Relaxed structures: Fm-3m CsF(110) on I-42d CuGaS2(110)

3 cells of CsF(110) on 2 of CuGaS2(110), with [1-1-2] along [1-10]; the film is strained by +2.9% and +1.5% in the plane and −1.8% along its normal. The learned potential PET-MAD placed the film on the substrate, for up to three pairs of terminations. DFT then relaxed up to 6 Å on each side of the interface, with the rest of the substrate held and the rest of the film rigid, and the same atoms of each slab alone.

The interface (27 Cs, 24 Cu, 27 F, 24 Ga and 48 S atoms), relaxed in r2SCAN+rVV10:
150
Lattice="4.3727 6.0972 0 -8.5019 6.0972 0 0 0 53.76" pbc="T T F"
S -3.189 2.337 6.684
S -5.254 8.434 6.684
S -7.486 5.406 7.009
S -1.048 5.406 7.009
Cu -1.369 3.237 7.538
Ga -5.573 6.471 7.529
Ga 0.864 6.471 7.529
Cu -3.434 9.334 7.538
Cu -6.149 8.968 8.706
Cu 0.289 8.968 8.706
S 0.088 2.283 8.917
S -4.242 5.25 8.884
S 2.195 5.25 8.884
Ga -2.126 6.092 8.881
Ga 4.312 6.092 8.881
S -1.976 8.38 8.917
Cu -5.294 6.093 10.746
Cu 1.143 6.093 10.746
S -3.174 2.287 10.75
Ga -1.013 3.061 10.76
S -7.455 5.346 10.768
S -1.018 5.346 10.768
S -5.239 8.384 10.75
Ga -3.078 9.158 10.76
Cu 0 0 12.636
S 0.029 2.285 12.638
Ga -4.251 3.049 12.636
Ga 2.186 3.049 12.636
S -4.22 5.337 12.635
S 2.218 5.337 12.635
Cu -2.065 6.097 12.636
S -2.035 8.382 12.638
S -3.187 2.288 14.514
Cu -1.032 3.049 14.512
S -1.003 5.334 14.511
Ga -5.283 6.097 14.512
Ga 1.154 6.097 14.512
S -5.252 8.385 14.514
Cu -3.097 9.146 14.512
S -3.067 11.431 14.511
Ga 0 0 16.388
S 0.031 2.288 16.386
Cu -4.251 3.049 16.388
Cu 2.186 3.049 16.388
S -4.221 5.334 16.39
S 2.216 5.334 16.39
Ga -2.065 6.097 16.388
S -2.033 8.385 16.386
Ga -1.032 3.049 18.264
S -7.438 5.337 18.266
S -1.001 5.337 18.266
Cu -5.283 6.097 18.264
Cu 1.154 6.097 18.264
S -5.254 8.382 18.262
S 1.183 8.382 18.262
Ga -3.097 9.146 18.264
Cu 0 0 20.14
S 0.029 2.285 20.141
Ga -4.251 3.049 20.14
Ga 2.186 3.049 20.14
S -4.22 5.337 20.138
S 2.218 5.337 20.138
Cu -2.065 6.097 20.14
S -2.035 8.382 20.141
S -3.187 2.288 22.017
Cu -1.032 3.049 22.015
S -1.003 5.334 22.014
Ga -5.283 6.097 22.015
Ga 1.154 6.097 22.015
S -5.252 8.385 22.017
Cu -3.097 9.146 22.015
S -3.067 11.431 22.014
S 0.013 2.293 23.885
Cu 2.172 3.045 23.913
S -4.209 5.329 23.901
S 2.222 5.339 23.905
Ga -8.489 6.101 23.884
Ga -2.058 6.111 23.884
S -2.033 8.394 23.881
Cu 0.124 9.14 23.905
Ga -1.149 3.024 25.739
S -7.358 5.346 25.731
S -5.199 8.315 25.73
S -0.984 5.318 25.751
S 1.11 8.329 25.804
Ga -3.05 9.156 25.797
Cu -5.13 6.006 25.9
Cu 1.248 5.999 25.917
Ga 1.893 3.365 27.026
Cu -2.514 6.21 27.106
Cu 3.997 6.239 27.08
S -0.017 2.321 27.597
Ga -4.302 3.16 27.658
S -2.058 8.363 27.672
S 2.172 5.331 27.897
S -4.368 5.368 27.933
F -3.479 2.498 29.141
Cs -1.639 4.815 30.294
Cs -4.264 8.727 30.366
Cs -1.019 0.809 30.682
F -6.787 7.798 30.843
F 0.778 5.799 31.105
F -2.993 6.854 32.263
Cs -0.13 7.975 32.441
Cs -5.842 5.766 32.515
F -4.251 10.771 32.478
F -1.669 2.891 32.572
Cs 1.292 3.727 32.796
Cs -0.932 0.718 34.6
F -5.162 3.789 34.602
Cs -2.285 4.872 34.574
F 0.569 5.918 34.649
F -6.477 7.703 34.644
Cs -3.617 8.822 34.589
F -1.584 2.762 36.675
Cs 1.291 3.778 36.675
Cs -5.835 5.81 36.675
F -2.96 6.827 36.675
Cs -0.086 7.843 36.675
F -4.337 10.891 36.675
Cs -0.896 0.729 38.741
F -5.147 3.778 38.741
Cs -2.272 4.794 38.741
F 0.602 5.81 38.741
F -6.523 7.843 38.741
Cs -3.649 8.859 38.741
F -1.584 2.762 40.807
Cs 1.291 3.778 40.807
Cs -5.835 5.81 40.807
F -2.96 6.827 40.807
Cs -0.086 7.843 40.807
F -4.337 10.891 40.807
F -5.153 3.777 42.837
F 0.596 5.809 42.837
F -6.529 7.842 42.837
Cs -0.903 0.728 42.9
Cs -2.279 4.793 42.9
Cs -3.656 8.857 42.9
Cs 1.299 3.78 44.97
Cs -5.826 5.812 44.97
Cs -0.077 7.845 44.97
F -1.585 2.76 45.117
F -2.961 6.825 45.117
F -4.338 10.89 45.117
F -5.148 3.778 46.842
F 0.601 5.811 46.842
F -6.524 7.843 46.842
Cs -0.891 0.728 47.026
Cs -2.267 4.793 47.026
Cs -3.643 8.858 47.026

The strained slab of Fm-3m CsF(110) alone (27 Cs and 27 F atoms), relaxed in r2SCAN+rVV10:
54
Lattice="4.3727 6.0972 0 -8.5019 6.0972 0 0 0 30.24" pbc="T T F"
Cs -0.893 0.725 6.892
Cs -2.266 4.79 6.894
Cs -3.645 8.851 6.892
F -5.131 3.776 7.035
F 0.613 5.809 7.034
F -6.509 7.841 7.033
F -1.577 2.756 8.783
F -2.954 6.822 8.784
F -4.331 10.886 8.778
Cs 1.298 3.773 8.899
Cs -5.83 5.805 8.898
Cs -0.078 7.839 8.901
Cs -0.888 0.723 10.988
F -5.142 3.774 11.037
Cs -2.265 4.789 10.989
F 0.609 5.806 11.038
F -6.518 7.838 11.037
Cs -3.643 8.853 10.986
F -1.576 2.758 13.058
Cs 1.298 3.774 13.058
Cs -5.827 5.806 13.058
F -2.953 6.822 13.058
Cs -0.078 7.839 13.058
F -4.329 10.887 13.058
Cs -0.888 0.725 15.124
F -5.139 3.774 15.124
Cs -2.264 4.79 15.124
F 0.61 5.806 15.124
F -6.516 7.839 15.124
Cs -3.641 8.855 15.124
F -1.576 2.758 17.19
Cs 1.298 3.774 17.19
Cs -5.827 5.806 17.19
F -2.953 6.822 17.19
Cs -0.078 7.839 17.19
F -4.329 10.887 17.19
F -5.145 3.773 19.22
F 0.604 5.805 19.22
F -6.522 7.838 19.22
Cs -0.895 0.724 19.282
Cs -2.272 4.788 19.282
Cs -3.648 8.853 19.282
Cs 1.307 3.776 21.353
Cs -5.819 5.808 21.353
Cs -0.07 7.84 21.353
F -1.577 2.756 21.5
F -2.954 6.821 21.5
F -4.33 10.886 21.5
F -5.14 3.774 23.225
F 0.609 5.807 23.225
F -6.517 7.839 23.225
Cs -0.883 0.724 23.409
Cs -2.26 4.789 23.409
Cs -3.636 8.854 23.409
